Relaxed surfaces of Ba2Nb4O7 (P4/mmm)

Miller indices refer to the conventional cell with roughly a = 4.2 Å, c = 21.6 Å. A slab's termination, or an adsorbate's site, needn't be the most stable one. Unless it was free, the lattice is the bulk crystal's, which may come from another functional.

A (001) slab with Nb3O3 beyond the crystal's formula (Ba6Nb15O24), relaxed in r2SCAN:
45
Lattice="4.1907 0 0 0 4.1907 0 0 0 49.9274" pbc="T T F"
O 0 0 7.97
Ba 2.095 2.095 8.095
O 2.095 0 9.946
O 0 2.095 9.946
Nb 0 0 10.028
Nb 2.095 0 12.054
Nb 0 2.095 12.054
O 2.095 2.095 12.126
Nb 0 0 14.189
O 2.095 0 14.189
O 0 2.095 14.189
O 2.095 2.095 16.249
Nb 2.095 0 16.318
Nb 0 2.095 16.318
Nb 0 0 18.317
O 2.095 0 18.421
O 0 2.095 18.421
Ba 2.095 2.095 20.228
O 0 0 20.479
Ba 0 0 23.027
O 2.095 2.095 22.991
O 2.095 0 24.964
O 0 2.095 24.964
Nb 2.095 2.095 24.964
Ba 0 0 26.901
O 2.095 2.095 26.936
O 0 0 29.448
Ba 2.095 2.095 29.7
O 2.095 0 31.507
O 0 2.095 31.507
Nb 0 0 31.611
Nb 2.095 0 33.609
Nb 0 2.095 33.609
O 2.095 2.095 33.679
Nb 0 0 35.739
O 2.095 0 35.739
O 0 2.095 35.739
O 2.095 2.095 37.802
Nb 2.095 0 37.873
Nb 0 2.095 37.873
Nb 0 0 39.9
O 2.095 0 39.981
O 0 2.095 39.981
Ba 2.095 2.095 41.833
O 0 0 41.958

A (001) slab with Ba2NbO4 beyond the crystal's formula (Ba6Nb9O18), relaxed in r2SCAN:
33
Lattice="4.1907 0 0 0 4.1907 0 0 0 41.2894" pbc="T T F"
O 2.095 2.095 7.917
Ba 0 0 7.96
O 2.095 0 9.839
O 0 2.095 9.839
Nb 2.095 2.095 9.853
Ba 0 0 11.823
O 2.095 2.095 11.842
O 0 0 14.349
Ba 2.095 2.095 14.611
O 2.095 0 16.411
O 0 2.095 16.411
Nb 0 0 16.519
Nb 2.095 0 18.513
Nb 0 2.095 18.513
O 2.095 2.095 18.586
Nb 0 0 20.645
O 2.095 0 20.645
O 0 2.095 20.645
O 2.095 2.095 22.703
Nb 2.095 0 22.776
Nb 0 2.095 22.776
Nb 0 0 24.771
O 2.095 0 24.878
O 0 2.095 24.878
Ba 2.095 2.095 26.679
O 0 0 26.941
O 2.095 2.095 29.447
Ba 0 0 29.467
Nb 2.095 2.095 31.436
O 2.095 0 31.451
O 0 2.095 31.451
Ba 0 0 33.33
O 2.095 2.095 33.373

A (001) slab with Ba2Nb2O8 beyond the crystal's formula (Ba10Nb18O36), relaxed in r2SCAN:
64
Lattice="4.1907 0 0 0 8.3814 0 0 0 41.2894" pbc="T T F"
Ba 0 4.191 7.899
O 2.095 2.491 8.017
O 2.095 5.89 8.017
Nb 2.095 2.038 9.787
Nb 2.095 6.343 9.787
O 2.095 0 9.853
O 0 2.117 9.906
O 0 6.265 9.906
O 2.095 4.191 10.081
Ba 0 0 11.706
Ba 0 4.191 11.749
O 2.095 2.041 11.874
O 2.095 6.34 11.874
O 0 0 14.408
O 0 4.191 14.418
Ba 2.095 2.087 14.481
Ba 2.095 6.295 14.481
O 2.095 0 16.416
O 0 2.095 16.417
O 2.095 4.191 16.418
O 0 6.286 16.417
Nb 0 0 16.486
Nb 0 4.191 16.488
Nb 2.095 0 18.509
Nb 0 2.095 18.51
Nb 2.095 4.191 18.511
Nb 0 6.287 18.51
O 2.095 2.095 18.583
O 2.095 6.286 18.583
Nb 0 0 20.645
O 2.095 0 20.644
O 0 2.095 20.645
Nb 0 4.191 20.644
O 2.095 4.191 20.645
O 0 6.286 20.645
O 2.095 2.096 22.706
O 2.095 6.286 22.706
Nb 2.095 0 22.778
Nb 0 2.096 22.779
Nb 2.095 4.191 22.78
Nb 0 6.285 22.779
Nb 0 0 24.802
Nb 0 4.191 24.803
O 2.095 0 24.871
O 0 2.096 24.872
O 2.095 4.191 24.873
O 0 6.286 24.872
Ba 2.095 2.104 26.808
Ba 2.095 6.278 26.808
O 0 0 26.872
O 0 4.191 26.881
O 2.095 2.149 29.415
O 2.095 6.232 29.415
Ba 0 0 29.54
Ba 0 4.191 29.583
O 2.095 0 31.209
O 0 2.074 31.383
O 2.095 4.191 31.437
O 0 6.307 31.383
Nb 2.095 2.152 31.502
Nb 2.095 6.229 31.502
O 2.095 1.699 33.272
O 2.095 6.682 33.272
Ba 0 0 33.39
